Relaxed point defects in LiCs2Ge3Sb (P213)

Each is one defect in a periodic cell, named by the atoms that it adds and removes. Nearby atoms may have rearranged, and its site needn't be the most stable one. Unless it was free, the lattice is the bulk crystal's, which may come from another functional.

One Li vacancy (Cs16Ge24Li7Sb8, charge -1), relaxed in r2SCAN:
55
Lattice="9.817 9.817 0 9.817 0 -9.817 0 9.817 -9.817" pbc="T T T"
Ge 18.659 18.685 -18.834
Sb 10.771 10.757 -18.646
Ge 13.763 13.767 -18.622
Ge 15.468 15.676 -18.622
Li 17.081 17.252 -17.324
Ge 13.706 10.872 -15.714
Ge 10.879 13.735 -15.706
Ge 15.702 18.824 -15.736
Sb 18.704 15.667 -15.635
Cs 14.662 14.673 -14.77
Cs 9.866 9.866 -14.737
Ge 15.653 10.877 -14.014
Ge 5.922 10.804 -13.947
Sb 13.84 8.922 -13.787
Ge 9.112 13.672 -13.836
Ge 10.859 15.469 -13.8
Sb 13.823 18.742 -13.795
Ge 10.803 5.709 -13.724
Ge 18.855 13.728 -13.746
Li 7.482 12.245 -12.398
Li 17.262 12.161 -12.39
Cs 7.351 7.319 -12.225
Li 12.241 7.266 -12.194
Cs 12.299 12.255 -12.196
Li 12.149 17.086 -12.224
Ge 10.637 8.81 -10.804
Ge 8.848 10.637 -10.837
Ge 18.702 10.664 -10.794
Ge 10.664 18.663 -10.761
Sb 5.873 13.827 -10.749
Sb 15.663 13.79 -10.72
Ge 13.724 15.704 -10.659
Ge 13.679 5.812 -10.59
Cs 9.881 4.854 -9.75
Cs 14.753 9.766 -9.803
Cs 4.869 9.864 -9.754
Cs 9.827 14.746 -9.843
Ge 8.807 8.832 -9.049
Sb 10.726 10.709 -8.891
Ge 5.689 5.921 -8.847
Ge 13.738 13.943 -8.829
Li 7.256 7.468 -7.423
Cs 7.412 2.472 -7.317
Cs 2.445 7.379 -7.277
Cs 12.272 7.352 -7.279
Cs 7.383 12.304 -7.328
Li 12.345 12.366 -7.306
Ge 5.788 9.1 -5.988
Ge 13.908 10.831 -5.891
Sb 8.897 5.851 -5.822
Ge 10.829 13.759 -5.724
Cs 4.918 4.928 -4.881
Cs 9.787 9.826 -4.87
Cs 7.373 7.345 -2.422
Cs 2.483 2.439 -2.348

One Ge vacancy (Cs16Ge23Li8Sb8, charge +2), relaxed in r2SCAN:
55
Lattice="9.817 9.817 0 9.817 0 -9.817 0 9.817 -9.817" pbc="T T T"
Sb 10.524 10.73 -18.778
Ge 13.809 13.901 -18.689
Ge 15.557 15.732 -18.72
Ge 18.198 19.154 -18.531
Li 12.39 12.344 -17.162
Li 16.998 17.219 -17.175
Ge 13.915 10.78 -15.763
Sb 18.767 15.67 -15.724
Ge 15.618 18.816 -15.693
Ge 10.824 13.744 -15.619
Cs 14.805 14.636 -14.834
Cs 9.816 9.812 -14.664
Ge 15.756 10.771 -14.014
Ge 5.869 10.769 -13.894
Ge 10.825 5.735 -13.785
Sb 13.827 8.923 -13.812
Ge 9.033 13.661 -13.841
Ge 18.889 13.757 -13.811
Ge 10.766 15.439 -13.673
Sb 13.719 18.785 -13.728
Li 17.192 12.316 -12.562
Li 12.566 16.712 -12.484
Li 7.458 12.177 -12.403
Cs 7.364 7.269 -12.28
Li 12.21 7.275 -12.23
Cs 12.364 12.214 -12.244
Ge 8.864 10.626 -10.868
Ge 10.645 8.801 -10.827
Sb 5.903 13.791 -10.767
Ge 13.763 5.868 -10.685
Sb 15.757 13.677 -10.622
Ge 13.82 15.602 -10.592
Ge 18.267 10.975 -10.542
Cs 9.86 5.013 -9.808
Cs 5.077 9.811 -9.812
Cs 14.531 9.763 -9.779
Cs 9.871 14.518 -9.834
Ge 8.818 8.825 -9.078
Sb 10.734 10.699 -8.921
Ge 5.769 5.854 -8.81
Ge 13.796 13.87 -8.778
Li 7.313 7.435 -7.473
Cs 7.412 12.278 -7.351
Cs 12.308 7.337 -7.306
Li 12.34 12.328 -7.317
Cs 2.553 7.321 -7.24
Cs 7.173 2.727 -7.005
Ge 5.883 8.957 -5.946
Sb 8.958 5.9 -5.818
Ge 13.845 10.826 -5.848
Ge 10.872 13.759 -5.767
Cs 9.825 9.875 -5.062
Cs 4.86 4.959 -4.832
Cs 7.291 7.347 -2.464
Cs 2.53 2.575 -2.406

One Ge vacancy (Cs16Ge23Li8Sb8, charge -2), relaxed in r2SCAN:
55
Lattice="9.817 9.817 0 9.817 0 -9.817 0 9.817 -9.817" pbc="T T T"
Sb 11.044 10.492 -18.989
Ge 13.755 13.919 -18.562
Ge 15.533 15.721 -18.614
Li 17.236 17.366 -17.404
Li 12.168 12.27 -17.171
Ge 13.885 10.868 -15.669
Ge 15.688 18.736 -15.734
Sb 18.663 15.652 -15.612
Ge 10.932 13.868 -15.447
Cs 9.867 9.832 -14.774
Cs 14.68 14.789 -14.663
Ge 5.962 10.776 -14.014
Ge 15.72 10.812 -13.893
Sb 13.815 8.912 -13.799
Ge 10.786 5.659 -13.733
Ge 18.829 13.675 -13.741
Ge 9.087 13.778 -13.708
Ge 10.709 15.748 -13.694
Sb 13.791 18.762 -13.742
Li 7.474 12.198 -12.418
Li 12.224 7.215 -12.222
Cs 7.332 7.343 -12.236
Li 17.346 12.09 -12.194
Cs 12.286 12.274 -12.183
Li 11.101 18.217 -11.079
Ge 18.902 10.376 -11.041
Ge 10.644 8.764 -10.821
Ge 8.869 10.608 -10.822
Sb 15.572 13.884 -10.808
Ge 13.491 15.839 -10.789
Sb 5.83 13.769 -10.685
Ge 13.723 5.865 -10.584
Cs 9.837 4.746 -9.839
Cs 5.028 9.833 -9.779
Cs 14.923 9.814 -9.828
Cs 9.785 14.621 -9.774
Ge 9.125 18.369 -9.316
Ge 5.516 6.047 -8.994
Ge 8.843 8.794 -9.037
Ge 13.617 14.042 -8.958
Sb 10.778 10.659 -8.906
Cs 7.706 2.168 -7.587
Li 7.196 7.398 -7.501
Cs 12.274 7.36 -7.261
Cs 7.38 12.294 -7.263
Li 12.404 12.396 -7.336
Cs 2.415 7.343 -7.229
Sb 8.836 5.751 -5.892
Ge 5.874 9.05 -5.911
Ge 13.951 10.79 -5.932
Ge 10.779 13.729 -5.748
Cs 4.98 4.822 -5.069
Cs 9.806 9.791 -4.962
Cs 2.54 2.48 -2.455
Cs 7.338 7.289 -2.427

One Ge vacancy (Cs16Ge23Li8Sb8, charge +1, atomic moments summing to 0.4 μB), relaxed in r2SCAN:
55
Lattice="9.817 9.817 0 9.817 0 -9.817 0 9.817 -9.817" pbc="T T T"
Ge 18.523 18.911 -18.76
Ge 13.716 13.914 -18.699
Ge 15.501 15.73 -18.627
Li 17.079 17.272 -17.23
Li 12.422 12.415 -17.053
Ge 13.908 10.794 -15.71
Ge 15.672 18.854 -15.712
Ge 10.734 13.691 -15.6
Sb 18.715 15.709 -15.615
Cs 14.729 14.749 -14.688
Cs 9.787 9.838 -14.603
Ge 15.751 10.833 -13.955
Ge 5.886 10.813 -13.907
Ge 8.997 13.755 -13.762
Ge 10.827 15.475 -13.793
Sb 13.809 18.74 -13.757
Ge 10.817 5.757 -13.717
Sb 13.847 8.957 -13.743
Ge 18.874 13.779 -13.725
Li 7.448 12.211 -12.365
Li 17.265 12.272 -12.381
Cs 7.339 7.343 -12.21
Li 12.204 7.319 -12.189
Cs 12.282 12.281 -12.181
Li 12.157 17.049 -12.25
Ge 10.651 8.847 -10.769
Ge 8.863 10.674 -10.806
Ge 13.756 5.909 -10.654
Sb 5.882 13.815 -10.704
Sb 15.625 13.805 -10.712
Ge 18.607 10.783 -10.61
Ge 13.699 15.726 -10.623
Sb 10.842 18.871 -10.496
Cs 9.806 5.021 -9.815
Cs 5.036 9.826 -9.782
Cs 14.642 9.824 -9.759
Cs 9.847 14.73 -9.772
Ge 8.817 8.868 -9.024
Sb 10.731 10.74 -8.855
Ge 5.687 5.935 -8.844
Ge 13.727 13.965 -8.798
Li 7.27 7.461 -7.468
Cs 12.27 7.379 -7.257
Cs 7.417 12.327 -7.285
Li 12.344 12.393 -7.271
Cs 7.233 2.607 -7.221
Cs 2.53 7.338 -7.153
Ge 5.901 8.999 -5.878
Sb 8.893 5.871 -5.847
Ge 13.863 10.831 -5.846
Ge 10.829 13.802 -5.716
Cs 4.902 4.951 -4.852
Cs 9.829 9.876 -4.868
Cs 2.562 2.539 -2.453
Cs 7.348 7.306 -2.483

One Ge vacancy (Cs16Ge23Li8Sb8, charge -1, atomic moments summing to 0.3 μB), relaxed in r2SCAN:
55
Lattice="9.817 9.817 0 9.817 0 -9.817 0 9.817 -9.817" pbc="T T T"
Ge 18.868 18.412 -19.17
Ge 13.742 13.904 -18.577
Ge 15.512 15.708 -18.612
Li 17.207 17.32 -17.407
Li 12.151 12.266 -17.179
Ge 13.871 10.861 -15.691
Ge 15.697 18.766 -15.74
Sb 18.688 15.66 -15.627
Ge 10.93 13.884 -15.445
Cs 9.873 9.833 -14.73
Cs 14.686 14.77 -14.685
Ge 5.948 10.782 -13.996
Ge 15.702 10.821 -13.918
Sb 13.808 8.92 -13.805
Ge 18.843 13.698 -13.751
Sb 13.807 18.738 -13.764
Ge 10.806 5.669 -13.746
Ge 9.079 13.781 -13.712
Ge 10.708 15.745 -13.672
Li 7.475 12.199 -12.413
Li 17.321 12.12 -12.282
Li 12.233 7.221 -12.224
Cs 7.348 7.334 -12.239
Cs 12.292 12.282 -12.188
Li 11.132 18.17 -11.115
Ge 18.803 10.4 -10.97
Ge 10.661 8.774 -10.814
Ge 8.881 10.611 -10.832
Sb 15.591 13.867 -10.778
Ge 13.598 15.798 -10.758
Sb 5.835 13.762 -10.681
Ge 13.72 5.854 -10.593
Cs 9.87 4.8 -9.846
Cs 5.075 9.826 -9.787
Cs 14.798 9.785 -9.822
Cs 9.785 14.602 -9.789
Sb 1.265 10.433 -9.235
Ge 8.846 8.801 -9.046
Ge 5.581 6 -8.928
Sb 10.771 10.672 -8.901
Ge 13.655 14.014 -8.91
Cs 7.63 2.28 -7.51
Li 7.228 7.418 -7.481
Cs 12.267 7.359 -7.253
Cs 7.377 12.3 -7.271
Li 12.394 12.376 -7.327
Cs 2.47 7.319 -7.213
Sb 8.844 5.783 -5.871
Ge 5.867 9.051 -5.92
Ge 13.941 10.795 -5.924
Ge 10.792 13.729 -5.754
Cs 4.976 4.823 -5.034
Cs 9.782 9.806 -4.971
Cs 2.59 2.507 -2.477
Cs 7.254 7.252 -2.467

One Ge vacancy (Cs16Ge23Li8Sb8, charge -3, atomic moments summing to 0.3 μB), relaxed in r2SCAN:
55
Lattice="9.817 9.817 0 9.817 0 -9.817 0 9.817 -9.817" pbc="T T T"
Sb 11.005 10.541 -18.903
Ge 13.76 13.929 -18.575
Ge 15.548 15.727 -18.62
Li 17.253 17.424 -17.441
Li 12.171 12.295 -17.155
Ge 15.718 18.74 -15.757
Ge 13.895 10.876 -15.659
Sb 18.664 15.655 -15.625
Ge 10.915 13.849 -15.459
Cs 9.825 9.831 -14.799
Cs 14.688 14.838 -14.621
Ge 5.877 10.663 -13.925
Ge 15.737 10.809 -13.886
Sb 13.825 8.91 -13.797
Ge 18.823 13.666 -13.757
Ge 10.788 5.641 -13.742
Ge 9.089 13.783 -13.706
Ge 10.737 15.742 -13.706
Sb 13.647 18.702 -13.597
Li 7.445 12.175 -12.458
Cs 7.28 7.332 -12.257
Li 12.212 7.213 -12.231
Li 17.368 12.072 -12.162
Cs 12.318 12.301 -12.193
Li 11.241 18.317 -11.093
Ge 10.623 8.766 -10.831
Ge 8.862 10.622 -10.826
Sb 15.631 13.829 -10.769
Ge 13.424 15.917 -10.825
Sb 5.831 13.781 -10.703
Ge 13.728 5.883 -10.587
Cs 9.82 4.754 -9.84
Cs 4.972 9.819 -9.812
Cs 14.93 9.823 -9.789
Cs 9.826 14.661 -9.802
Ge 9.185 18.356 -9.358
Ge 5.488 6.07 -9.057
Ge 8.833 8.809 -9.037
Ge 13.592 14.067 -9.015
Sb 10.788 10.663 -8.917
Cs 7.678 2.155 -7.588
Li 7.168 7.385 -7.518
Cs 2.425 7.338 -7.251
Cs 7.384 12.296 -7.281
Li 12.457 12.391 -7.322
Cs 12.306 7.358 -7.225
Sb 8.841 5.758 -5.893
Ge 5.881 9.054 -5.913
Ge 13.872 10.691 -5.845
Ge 10.78 13.717 -5.761
Cs 4.979 4.77 -5.074
Cs 9.856 9.787 -4.951
Cs 2.528 2.447 -2.441
Cs 7.378 7.307 -2.422
Ge 9.168 10.356 -1.259

One Sb vacancy (Cs16Ge24Li8Sb7, charge +1), relaxed in r2SCAN:
55
Lattice="9.817 9.817 0 9.817 0 -9.817 0 9.817 -9.817" pbc="T T T"
Ge 18.694 18.752 -18.849
Ge 13.702 13.909 -18.705
Ge 15.506 15.709 -18.679
Li 17.107 17.275 -17.282
Li 12.458 12.47 -17.002
Ge 13.9 10.769 -15.746
Ge 15.689 18.825 -15.744
Ge 10.773 13.725 -15.552
Sb 18.693 15.665 -15.639
Cs 14.732 14.738 -14.698
Cs 9.8 9.817 -14.638
Ge 5.903 10.798 -13.952
Ge 15.724 10.777 -13.967
Sb 13.8 8.914 -13.804
Ge 18.862 13.724 -13.761
Ge 8.998 13.752 -13.754
Sb 13.824 18.723 -13.798
Ge 10.805 5.707 -13.749
Ge 10.782 15.529 -13.75
Li 7.444 12.191 -12.391
Li 17.279 12.202 -12.373
Cs 7.345 7.319 -12.234
Li 12.185 7.274 -12.227
Cs 12.286 12.26 -12.189
Li 12.189 17.114 -12.196
Ge 10.64 8.816 -10.806
Ge 8.852 10.645 -10.838
Ge 18.741 10.629 -10.766
Ge 13.738 5.874 -10.688
Sb 5.845 13.758 -10.727
Sb 15.646 13.784 -10.739
Ge 10.626 18.71 -10.71
Ge 13.707 15.685 -10.649
Cs 9.813 4.985 -9.84
Cs 4.992 9.777 -9.813
Cs 14.702 9.807 -9.796
Cs 9.832 14.699 -9.801
Ge 8.809 8.838 -9.055
Ge 5.685 5.899 -8.856
Sb 10.725 10.708 -8.891
Ge 13.742 13.916 -8.831
Li 7.268 7.429 -7.493
Cs 7.325 2.505 -7.302
Cs 2.465 7.312 -7.26
Cs 12.275 7.365 -7.283
Cs 7.405 12.288 -7.305
Li 12.337 12.355 -7.311
Sb 8.883 5.849 -5.856
Ge 5.879 8.963 -5.915
Ge 13.883 10.814 -5.89
Ge 10.818 13.762 -5.754
Cs 4.873 4.882 -4.927
Cs 9.825 9.826 -4.91
Cs 2.507 2.455 -2.46
Cs 7.244 7.223 -2.536

One Sb vacancy (Cs16Ge24Li8Sb7, charge -1, atomic moments summing to 0.7 μB), relaxed in r2SCAN:
55
Lattice="9.817 9.817 0 9.817 0 -9.817 0 9.817 -9.817" pbc="T T T"
Ge 13.743 13.755 -18.715
Ge 15.48 15.659 -18.598
Ge 9.264 9.323 -18.449
Li 11.341 11.292 -17.855
Li 17.249 17.404 -17.402
Ge 13.632 10.756 -15.796
Ge 10.763 13.667 -15.78
Ge 15.697 18.803 -15.76
Sb 18.671 15.651 -15.652
Cs 14.677 14.694 -14.77
Cs 9.781 9.756 -14.581
Ge 15.559 10.941 -14.086
Ge 5.9 10.76 -13.941
Ge 10.916 15.408 -13.878
Sb 13.846 8.903 -13.784
Ge 9.092 13.67 -13.831
Ge 18.83 13.708 -13.751
Sb 13.799 18.697 -13.824
Ge 10.771 5.703 -13.736
Li 7.477 12.214 -12.404
Li 17.318 12.069 -12.319
Cs 7.331 7.31 -12.226
Li 12.219 7.266 -12.204
Cs 12.292 12.253 -12.185
Li 12.044 17.169 -12.14
Ge 10.65 8.814 -10.778
Ge 8.865 10.648 -10.811
Sb 5.905 13.86 -10.787
Sb 15.657 13.782 -10.746
Ge 13.713 15.718 -10.679
Ge 13.722 5.853 -10.622
Ge 18.908 10.867 -10.595
Ge 10.917 18.927 -10.51
Cs 4.954 9.792 -9.852
Cs 9.795 4.92 -9.841
Cs 14.85 9.809 -9.789
Cs 9.864 14.818 -9.822
Ge 8.831 8.853 -9.014
Ge 5.701 5.927 -8.888
Sb 10.755 10.725 -8.877
Ge 13.747 13.96 -8.843
Li 7.258 7.468 -7.433
Cs 7.338 2.519 -7.284
Cs 12.265 7.329 -7.293
Cs 7.379 12.291 -7.334
Li 12.372 12.392 -7.288
Cs 2.458 7.312 -7.231
Ge 5.789 9.077 -5.986
Ge 13.903 10.809 -5.896
Sb 8.861 5.853 -5.802
Ge 10.807 13.753 -5.728
Cs 4.936 4.955 -4.869
Cs 9.801 9.846 -4.78
Cs 2.508 2.446 -2.385
Cs 7.542 7.521 -2.253

One Sb vacancy (Cs16Ge24Li8Sb7, charge -3), relaxed in r2SCAN:
55
Lattice="9.817 9.817 0 9.817 0 -9.817 0 9.817 -9.817" pbc="T T T"
Ge 13.739 13.783 -18.609
Ge 15.547 15.68 -18.574
Ge 9.557 9.76 -18.348
Li 11.556 11.538 -17.565
Li 17.504 17.636 -17.491
Ge 13.621 10.809 -15.788
Ge 15.731 18.775 -15.799
Ge 10.83 13.647 -15.749
Sb 18.643 15.666 -15.689
Cs 14.711 14.728 -14.771
Cs 9.754 9.759 -14.666
Ge 15.548 10.95 -14.082
Ge 5.916 10.743 -13.97
Ge 10.933 15.416 -13.877
Ge 10.737 5.713 -13.752
Sb 13.797 8.933 -13.788
Ge 9.122 13.658 -13.83
Sb 13.794 18.702 -13.809
Ge 18.833 13.688 -13.682
Li 7.471 12.204 -12.412
Cs 7.326 7.298 -12.282
Li 17.312 12.036 -12.333
Li 12.2 7.233 -12.182
Cs 12.281 12.239 -12.22
Li 11.969 17.169 -12.139
Ge 10.595 8.762 -10.773
Ge 8.843 10.625 -10.81
Ge 18.716 10.627 -10.808
Sb 15.652 13.788 -10.766
Sb 5.863 13.792 -10.725
Ge 13.663 15.7 -10.694
Ge 13.733 5.844 -10.566
Ge 10.873 18.89 -10.617
Cs 9.736 4.77 -9.861
Cs 4.827 9.675 -9.856
Cs 14.943 9.894 -9.819
Cs 9.912 14.8 -9.803
Ge 8.765 8.834 -9.022
Ge 5.666 5.932 -8.916
Sb 10.771 10.703 -8.909
Ge 13.716 13.926 -8.878
Li 7.222 7.457 -7.439
Cs 7.369 2.494 -7.299
Cs 2.378 7.396 -7.305
Cs 12.248 7.384 -7.307
Cs 7.428 12.246 -7.324
Li 12.357 12.372 -7.281
Ge 5.739 9.098 -6.001
Ge 13.932 10.779 -5.928
Sb 8.899 5.814 -5.841
Ge 10.767 13.749 -5.72
Cs 4.889 4.94 -4.861
Cs 9.794 9.84 -4.57
Cs 2.516 2.413 -2.331
Cs 7.5 7.371 -2.252

One Sb vacancy (Cs16Ge24Li8Sb7, charge -2, atomic moments summing to 0.3 μB), relaxed in r2SCAN:
55
Lattice="9.817 9.817 0 9.817 0 -9.817 0 9.817 -9.817" pbc="T T T"
Ge 13.771 13.789 -18.615
Ge 15.571 15.689 -18.599
Ge 9.623 9.746 -18.339
Li 17.504 17.619 -17.475
Li 11.562 11.588 -17.413
Ge 13.647 10.824 -15.779
Ge 15.739 18.776 -15.787
Ge 10.838 13.669 -15.728
Sb 18.642 15.666 -15.672
Cs 14.711 14.722 -14.766
Cs 9.746 9.744 -14.639
Ge 15.554 10.938 -14.063
Ge 5.915 10.733 -13.953
Ge 10.917 15.423 -13.863
Sb 13.783 8.934 -13.805
Ge 9.113 13.661 -13.832
Sb 13.809 18.679 -13.819
Ge 10.737 5.713 -13.744
Ge 18.815 13.701 -13.717
Li 7.465 12.207 -12.414
Li 17.291 12.049 -12.345
Li 12.212 7.228 -12.186
Cs 7.334 7.292 -12.244
Cs 12.277 12.233 -12.2
Li 12.01 17.155 -12.166
Ge 10.622 8.785 -10.787
Ge 8.843 10.624 -10.819
Ge 18.758 10.677 -10.807
Sb 5.87 13.803 -10.745
Sb 15.641 13.782 -10.747
Ge 13.689 15.713 -10.691
Ge 10.693 18.776 -10.699
Ge 13.732 5.845 -10.568
Cs 9.786 4.742 -9.853
Cs 4.806 9.76 -9.847
Cs 14.934 9.833 -9.816
Cs 9.872 14.809 -9.821
Ge 8.801 8.828 -9.024
Ge 5.663 5.923 -8.885
Sb 10.734 10.692 -8.88
Ge 13.71 13.95 -8.859
Li 7.232 7.46 -7.427
Cs 7.361 2.493 -7.278
Cs 2.389 7.381 -7.28
Cs 12.261 7.365 -7.307
Cs 7.411 12.262 -7.32
Li 12.355 12.368 -7.271
Ge 5.75 9.098 -5.995
Ge 13.925 10.771 -5.912
Sb 8.902 5.814 -5.85
Ge 10.772 13.757 -5.726
Cs 4.885 4.941 -4.892
Cs 9.811 9.847 -4.625
Cs 2.528 2.437 -2.402
Cs 7.422 7.366 -2.388

One interstitial Cs atom (Cs17Ge24Li8Sb8, charge +1), loosely relaxed in r2SCAN:
57
Lattice="9.817 9.817 0 9.817 0 -9.817 0 9.817 -9.817" pbc="T T T"
Ge 18.465 18.679 -18.898
Sb 10.608 10.689 -18.788
Ge 13.899 13.778 -18.703
Ge 15.649 15.588 -18.535
Li 12.353 12.288 -17.224
Li 17.145 17.237 -17.155
Ge 13.944 10.758 -15.831
Ge 10.797 13.721 -15.666
Ge 15.668 18.846 -15.722
Sb 9.219 6.258 -15.324
Cs 9.936 9.964 -14.797
Cs 14.381 14.785 -14.605
Ge 15.867 10.872 -14.169
Ge 8.946 13.601 -13.935
Sb 13.653 18.659 -13.944
Sb 13.967 9.024 -13.776
Ge 5.765 10.722 -13.84
Ge 10.688 15.392 -13.77
Ge 11.167 5.826 -13.512
Ge 19.055 14.06 -13.489
Li 17.317 12.34 -12.465
Li 7.514 12.022 -12.396
Li 11.972 17.005 -12.299
Cs 7.192 7.314 -12.226
Cs 12.259 12.2 -12.196
Li 12.611 7.356 -12.116
Ge 9.141 10.331 -11.116
Ge 18.515 10.652 -10.881
Ge 10.421 18.597 -10.873
Sb 15.565 13.728 -10.764
Sb 5.992 13.862 -10.809
Ge 11.128 8.868 -10.688
Ge 13.545 15.537 -10.721
Ge 13.877 5.902 -10.504
Cs 4.09 9.264 -10.248
Cs 9.911 4.83 -9.79
Cs 9.824 14.771 -9.789
Cs 14.744 9.819 -9.708
Ge 9.083 8.495 -9.317
Ge 5.557 5.903 -8.955
Sb 10.498 10.742 -8.807
Cs 6.626 10.849 -8.77
Ge 13.677 13.863 -8.834
Li 7.301 7.341 -7.662
Cs 7.331 2.442 -7.374
Cs 12.272 7.315 -7.339
Li 12.243 12.369 -7.253
Cs 2.562 7.366 -7.197
Cs 7.541 13.187 -6.519
Ge 5.924 8.904 -5.959
Sb 8.86 5.809 -5.917
Ge 13.88 10.855 -5.898
Ge 10.931 13.951 -5.573
Cs 5.003 4.862 -4.941
Cs 9.814 9.832 -4.898
Cs 7.352 7.318 -2.499
Cs 2.555 2.499 -2.379

One interstitial Li atom (Cs16Ge24Li9Sb8, charge +1), relaxed in r2SCAN:
57
Lattice="9.817 9.817 0 9.817 0 -9.817 0 9.817 -9.817" pbc="T T T"
Ge 18.697 18.669 -18.823
Sb 10.799 10.726 -18.637
Ge 13.702 14.052 -18.585
Li 16.938 17.293 -17.38
Li 12.376 12.398 -17.027
Sb 18.588 15.574 -15.845
Ge 15.767 18.886 -15.661
Ge 13.914 10.807 -15.604
Ge 10.83 13.749 -15.428
Cs 9.821 9.848 -14.724
Cs 14.782 14.642 -14.686
Ge 10.682 5.574 -13.955
Ge 18.735 13.629 -13.959
Ge 15.756 10.803 -13.854
Ge 5.954 10.85 -13.849
Sb 13.835 8.928 -13.654
Sb 13.88 18.771 -13.735
Ge 9.058 13.715 -13.617
Ge 10.813 15.507 -13.602
Li 12.04 7.134 -12.591
Cs 7.338 7.294 -12.349
Li 17.315 12.223 -12.318
Li 7.465 12.23 -12.213
Cs 12.404 12.298 -12.153
Li 12.253 17.116 -12.182
Ge 10.454 8.592 -11.038
Ge 13.35 5.55 -10.894
Ge 18.781 10.672 -10.794
Ge 9.045 10.649 -10.707
Sb 15.755 13.92 -10.699
Ge 10.723 18.647 -10.736
Sb 5.862 14.057 -10.623
Ge 13.762 15.756 -10.58
Li 12.895 8.052 -10.194
Cs 9.779 4.869 -9.774
Cs 9.936 14.737 -9.821
Cs 4.905 9.781 -9.747
Cs 15.185 10.255 -9.633
Ge 15.021 6.366 -9.077
Ge 8.952 8.744 -9.009
Sb 11.156 10.298 -9.018
Ge 5.717 5.973 -8.763
Ge 13.82 13.946 -8.807
Li 7.338 7.442 -7.368
Cs 7.452 12.11 -7.378
Li 12.391 12.301 -7.372
Cs 7.511 2.58 -7.155
Cs 2.452 7.354 -7.213
Cs 12.254 7.252 -6.841
Ge 10.699 13.644 -5.946
Ge 5.88 8.979 -5.799
Ge 13.953 10.865 -5.819
Sb 8.892 5.839 -5.681
Cs 4.892 4.89 -4.874
Cs 9.837 9.814 -4.853
Cs 2.402 2.358 -2.456
Cs 7.4 7.44 -2.379

One interstitial Ge atom (Cs16Ge25Li8Sb8, charge +2), relaxed in r2SCAN:
57
Lattice="9.817 9.817 0 9.817 0 -9.817 0 9.817 -9.817" pbc="T T T"
Ge 18.558 18.696 -18.909
Sb 10.671 10.73 -18.727
Ge 13.738 13.956 -18.662
Ge 15.489 15.788 -18.71
Li 17.032 17.316 -17.3
Li 12.306 12.411 -17.169
Ge 13.911 10.941 -15.77
Ge 15.638 18.857 -15.738
Ge 10.836 13.795 -15.569
Sb 18.727 15.99 -15.513
Cs 9.828 9.959 -14.886
Cs 14.58 14.911 -14.534
Sb 14.004 8.94 -13.976
Ge 5.871 10.854 -13.992
Ge 15.774 10.933 -14.023
Ge 9.052 13.753 -13.779
Ge 10.783 15.572 -13.758
Sb 13.756 18.831 -13.794
Ge 18.744 13.989 -13.67
Ge 10.662 5.955 -13.483
Li 12.623 7.18 -12.501
Li 7.383 12.259 -12.466
Li 17.222 12.322 -12.364
Cs 12.404 12.334 -12.34
Cs 7.125 7.324 -12.219
Li 12.14 17.164 -12.239
Ge 10.981 8.704 -11.133
Ge 9.048 10.347 -11.024
Ge 18.623 10.692 -10.868
Ge 10.574 18.676 -10.839
Ge 13.753 5.823 -10.711
Sb 5.912 13.76 -10.651
Sb 15.571 13.803 -10.67
Ge 13.638 15.729 -10.671
Cs 9.823 4.621 -9.815
Cs 14.838 9.812 -9.845
Cs 4.617 9.873 -9.842
Cs 9.818 14.861 -9.769
Ge 9.362 8.21 -9.304
Ge 5.581 5.972 -8.854
Sb 10.819 10.521 -8.938
Ge 13.612 13.998 -8.83
Ge 8.101 10.231 -8.637
Li 7.243 7.432 -7.51
Cs 7.326 2.503 -7.333
Cs 2.45 7.444 -7.286
Cs 12.426 7.231 -7.16
Li 12.299 12.575 -7.112
Cs 7.112 13.01 -6.923
Ge 6.032 9.308 -6.145
Sb 8.894 5.869 -5.869
Ge 13.846 10.851 -5.941
Ge 10.782 14.035 -5.569
Cs 4.964 4.914 -4.948
Cs 9.804 9.966 -4.823
Cs 7.384 7.315 -2.467
Cs 2.477 2.531 -2.433

One interstitial Ge atom (Cs16Ge25Li8Sb8, charge +4), loosely relaxed in r2SCAN:
57
Lattice="9.817 9.817 0 9.817 0 -9.817 0 9.817 -9.817" pbc="T T T"
Ge 18.573 18.662 -18.848
Sb 10.699 10.731 -18.676
Ge 15.014 14.605 -18.178
Li 16.754 17.273 -17.377
Li 12.38 12.522 -17.122
Ge 13.995 10.859 -15.786
Ge 15.632 18.84 -15.584
Sb 18.66 15.901 -15.521
Ge 10.79 13.721 -15.444
Cs 9.714 10.001 -14.943
Cs 14.705 14.639 -14.445
Sb 13.83 8.879 -13.923
Ge 15.745 10.752 -13.942
Ge 5.855 10.884 -13.866
Ge 8.977 13.734 -13.668
Ge 18.668 13.928 -13.677
Ge 10.72 15.51 -13.641
Sb 13.788 18.858 -13.601
Ge 10.555 5.868 -13.365
Li 7.258 12.366 -12.384
Li 13.186 6.612 -12.307
Cs 12.325 12.236 -12.316
Li 17.189 12.189 -12.331
Cs 7.015 7.353 -12.193
Li 12.119 17.143 -12.211
Ge 10.801 8.029 -12.008
Ge 9.436 9.917 -10.999
Ge 18.656 10.649 -10.82
Sb 15.484 13.855 -10.753
Ge 10.603 18.646 -10.76
Ge 13.568 15.757 -10.633
Ge 12.022 7.48 -9.989
Cs 9.303 4.514 -9.754
Cs 4.763 9.832 -9.766
Cs 15.033 10.289 -9.806
Cs 9.805 14.882 -9.836
Ge 14.701 6.863 -9.714
Ge 12.795 4.861 -9.506
Ge 9.541 7.984 -9.314
Sb 11.372 10.017 -9.146
Ge 5.56 5.951 -8.865
Ge 13.584 13.973 -8.847
Li 7.305 7.337 -7.529
Cs 2.415 7.469 -7.314
Cs 7.327 2.448 -7.201
Li 12.342 12.404 -7.188
Cs 7.732 12.171 -7.009
Cs 12.398 7.178 -6.608
Ge 5.957 9.043 -6.004
Sb 8.879 5.798 -5.803
Ge 13.829 10.818 -5.809
Ge 10.857 14.122 -5.551
Cs 4.994 4.907 -5.236
Cs 9.878 9.699 -4.804
Cs 7.48 7.499 -2.592
Cs 2.206 2.313 -2.493
Sb 5.143 4.577 -1.287
